Relaxed surfaces of HfGaGe (Cmcm)

Miller indices refer to the conventional cell with roughly a = 3.8 Å, b = 14.2 Å, c = 3.8 Å. A slab's termination, or an adsorbate's site, needn't be the most stable one. Unless it was free, the lattice is the bulk crystal's, which may come from another functional.

A (131) slab with H added as an adsorbate (8 Ga, 8 Ge, 1 H and 8 Hf atoms), relaxed in RPBE with the first 12 atoms held:
25
Lattice="5.523 0 0 -1.384 8.406 0 0 0 22.597" pbc="T T F"
Ga 3.474 3.318 6.069
Ga 4.96 1.159 6.369
Hf 2.221 0.493 6.541
Ge -0.63 6.148 6.461
Ge 2.054 6.161 6.504
Hf 0.781 3.635 6.734
Hf 3.437 7.515 8.585
Ga 0.683 1.685 8.709
Hf 3.469 2.33 8.894
Ge -0.615 4.936 8.859
Ge 2.161 4.91 8.872
Ga 0.68 7.929 9.081
Ga 3.438 0.467 11.04
Ge 1.998 3.488 11.172
Hf 0.713 6.066 11.208
Ge 4.769 3.475 11.251
Ga 3.493 6.752 11.411
Hf 0.681 0.919 11.486
Hf 3.164 4.835 13.38
Ge 2.03 2.258 13.553
Hf 2.028 7.898 13.623
Ge 4.659 2.192 13.72
Ga -0.694 7.251 13.686
Ga 0.399 4.762 13.835
H 2.319 6.168 14.645

A (131) slab with H added as an adsorbate (8 Ga, 8 Ge, 1 H and 8 Hf atoms), relaxed in RPBE with the first 12 atoms held:
25
Lattice="5.523 0 0 -1.384 8.406 0 0 0 22.597" pbc="T T F"
Ga 3.474 3.318 6.069
Ga 4.96 1.159 6.369
Hf 2.221 0.493 6.541
Ge -0.63 6.148 6.461
Ge 2.054 6.161 6.504
Hf 0.781 3.635 6.734
Hf 3.437 7.515 8.585
Ga 0.683 1.685 8.709
Hf 3.469 2.33 8.894
Ge -0.615 4.936 8.859
Ge 2.161 4.91 8.872
Ga 0.68 7.929 9.081
Ga 3.469 0.459 11.017
Ge 2.014 3.488 11.249
Hf 0.623 6.066 11.242
Ge 4.769 3.456 11.283
Hf 0.71 0.862 11.394
Ga 3.425 6.672 11.402
Hf 3.413 4.75 13.447
Ge 4.632 1.988 13.578
Ge 1.916 2.285 13.622
Hf 1.874 7.885 13.552
Ga -0.857 7.379 13.666
Ga 0.767 5.375 14.23
H -0.586 4.506 14.805

A (131) slab with H added as an adsorbate (8 Ga, 8 Ge, 1 H and 8 Hf atoms), relaxed in RPBE with the first 12 atoms held:
25
Lattice="5.523 0 0 -1.384 8.406 0 0 0 22.597" pbc="T T F"
Ga 3.474 3.318 6.069
Ga 4.96 1.159 6.369
Hf 2.221 0.493 6.541
Ge -0.63 6.148 6.461
Ge 2.054 6.161 6.504
Hf 0.781 3.635 6.734
Hf 3.437 7.515 8.585
Ga 0.683 1.685 8.709
Hf 3.469 2.33 8.894
Ge -0.615 4.936 8.859
Ge 2.161 4.91 8.872
Ga 0.68 7.929 9.081
Ga 3.519 0.452 11.006
Ge 2.024 3.519 11.234
Ge 4.803 3.489 11.221
Hf 0.744 6.071 11.193
Ga 3.504 6.708 11.372
Hf 0.777 0.887 11.567
Hf 3.419 4.791 13.359
Ge 2.206 2.252 13.606
Ge 4.88 2.354 13.616
Ga -0.735 7.24 13.651
Hf 2.017 8.039 13.659
Ga 0.733 5.052 14.017
H 2.701 0.365 15.265

A (131) slab (8 Ga, 8 Ge and 8 Hf atoms), relaxed in RPBE with the first 12 atoms held:
24
Lattice="5.523 0 0 -1.384 8.406 0 0 0 22.597" pbc="T T F"
Ga 3.474 3.318 6.069
Ga 4.96 1.159 6.369
Hf 2.221 0.493 6.541
Ge -0.63 6.148 6.461
Ge 2.054 6.161 6.504
Hf 0.781 3.635 6.734
Hf 3.437 7.515 8.585
Ga 0.683 1.685 8.709
Hf 3.469 2.33 8.894
Ge -0.615 4.936 8.859
Ge 2.161 4.91 8.872
Ga 0.68 7.929 9.081
Ga 3.462 0.477 11.015
Ge 1.982 3.504 11.226
Ge 4.756 3.477 11.245
Hf 0.671 6.08 11.209
Ga 3.458 6.727 11.391
Hf 0.707 0.891 11.516
Hf 3.349 4.781 13.372
Ge 2.093 2.248 13.587
Ge 4.768 2.262 13.64
Hf 1.911 7.905 13.555
Ga -0.827 7.257 13.731
Ga 0.659 5.102 14.051

A (021) slab (6 Ga, 6 Ge and 6 Hf atoms), relaxed in RPBE:
18
Lattice="3.9038 0 0 -1.9519 8.2926 0 0 0 24.393" pbc="T T F"
Ga 0 5.374 7.377
Ge 1.952 0.917 7.948
Hf 1.952 3.716 8.577
Hf 1.952 7.235 8.909
Ge 0 1.775 9.572
Ga 0 5.263 9.996
Ga 0 7.66 10.915
Ge 1.952 2.782 11.344
Hf 1.952 5.608 12.009
Hf 0 0.844 12.384
Ge 0 3.67 13.049
Ga 0 7.085 13.478
Ga 1.952 1.189 14.397
Ge 1.952 4.677 14.821
Hf 1.952 7.51 15.484
Hf 0 2.736 15.816
Ge 0 5.535 16.445
Ga 1.952 1.078 17.016

A (021) slab with H added as an adsorbate (12 Ga, 12 Ge, 1 H and 12 Hf atoms), relaxed in RPBE with the first 24 atoms held:
37
Lattice="7.8077 0 0 -1.9519 8.2926 0 0 0 24.393" pbc="T T F"
Ga 0 5.374 6.127
Ga 3.904 5.374 6.127
Ge 1.952 0.917 6.698
Ge 5.856 0.917 6.698
Hf 1.952 3.716 7.327
Hf 5.856 3.716 7.327
Hf 1.952 7.235 7.659
Hf 5.856 7.235 7.659
Ge 0 1.775 8.322
Ge 3.904 1.775 8.322
Ga 0 5.263 8.746
Ga 3.904 5.263 8.746
Ga 0 7.66 9.665
Ga 3.904 7.66 9.665
Ge 1.952 2.782 10.094
Ge 5.856 2.782 10.094
Hf 1.952 5.608 10.759
Hf 5.856 5.608 10.759
Hf 0 0.844 11.134
Hf 3.904 0.844 11.134
Ge 0 3.67 11.799
Ge 3.904 3.67 11.799
Ga 0 7.085 12.228
Ga 3.904 7.085 12.228
Ga 1.947 1.176 13.104
Ga 5.862 1.204 13.162
Ge 1.951 4.721 13.546
Ge 5.849 4.655 13.594
Hf 1.989 7.518 14.247
Hf 5.822 7.482 14.259
Hf 0.09 2.729 14.548
Hf 3.807 2.728 14.557
Ge -0.011 5.489 15.208
Ge 3.892 5.492 15.233
Ga 1.946 0.703 15.72
H 1.945 2.563 15.703
Ga 5.855 1.142 15.766

A (021) slab with H added as an adsorbate (12 Ga, 12 Ge, 1 H and 12 Hf atoms), relaxed in RPBE with the first 24 atoms held:
37
Lattice="7.8077 0 0 -1.9519 8.2926 0 0 0 24.393" pbc="T T F"
Ga 0 5.374 6.127
Ga 3.904 5.374 6.127
Ge 1.952 0.917 6.698
Ge 5.856 0.917 6.698
Hf 1.952 3.716 7.327
Hf 5.856 3.716 7.327
Hf 1.952 7.235 7.659
Hf 5.856 7.235 7.659
Ge 0 1.775 8.322
Ge 3.904 1.775 8.322
Ga 0 5.263 8.746
Ga 3.904 5.263 8.746
Ga 0 7.66 9.665
Ga 3.904 7.66 9.665
Ge 1.952 2.782 10.094
Ge 5.856 2.782 10.094
Hf 1.952 5.608 10.759
Hf 5.856 5.608 10.759
Hf 0 0.844 11.134
Hf 3.904 0.844 11.134
Ge 0 3.67 11.799
Ge 3.904 3.67 11.799
Ga 0 7.085 12.228
Ga 3.904 7.085 12.228
Ga 5.859 1.202 13.131
Ga 1.95 1.158 13.161
Ge 1.961 4.672 13.568
Ge 5.847 4.671 13.563
Hf 1.992 7.508 14.24
Hf 5.82 7.504 14.229
Hf 0.002 2.752 14.546
Hf 3.902 2.735 14.562
Ge 0 5.649 15.097
Ge 3.899 5.509 15.225
Ga 5.866 1.078 15.749
Ga 1.937 1.086 15.764
H -0.006 4.238 16.073

A (021) slab (12 Ga, 12 Ge and 12 Hf atoms), relaxed in RPBE with the first 24 atoms held:
36
Lattice="7.8077 0 0 -1.9519 8.2926 0 0 0 24.393" pbc="T T F"
Ga 0 5.374 6.127
Ga 3.904 5.374 6.127
Ge 1.952 0.917 6.698
Ge 5.856 0.917 6.698
Hf 1.952 3.716 7.327
Hf 5.856 3.716 7.327
Hf 1.952 7.235 7.659
Hf 5.856 7.235 7.659
Ge 0 1.775 8.322
Ge 3.904 1.775 8.322
Ga 0 5.263 8.746
Ga 3.904 5.263 8.746
Ga 0 7.66 9.665
Ga 3.904 7.66 9.665
Ge 1.952 2.782 10.094
Ge 5.856 2.782 10.094
Hf 1.952 5.608 10.759
Hf 5.856 5.608 10.759
Hf 0 0.844 11.134
Hf 3.904 0.844 11.134
Ge 0 3.67 11.799
Ge 3.904 3.67 11.799
Ga 0 7.085 12.228
Ga 3.904 7.085 12.228
Ga 1.951 1.184 13.149
Ga 5.858 1.189 13.146
Ge 1.951 4.686 13.571
Ge 5.854 4.683 13.565
Hf 1.958 7.507 14.231
Hf 5.852 7.502 14.232
Hf 0.001 2.739 14.566
Hf 3.904 2.735 14.566
Ge -0.009 5.53 15.203
Ge 3.902 5.518 15.209
Ga 1.949 1.082 15.769
Ga 5.854 1.078 15.765
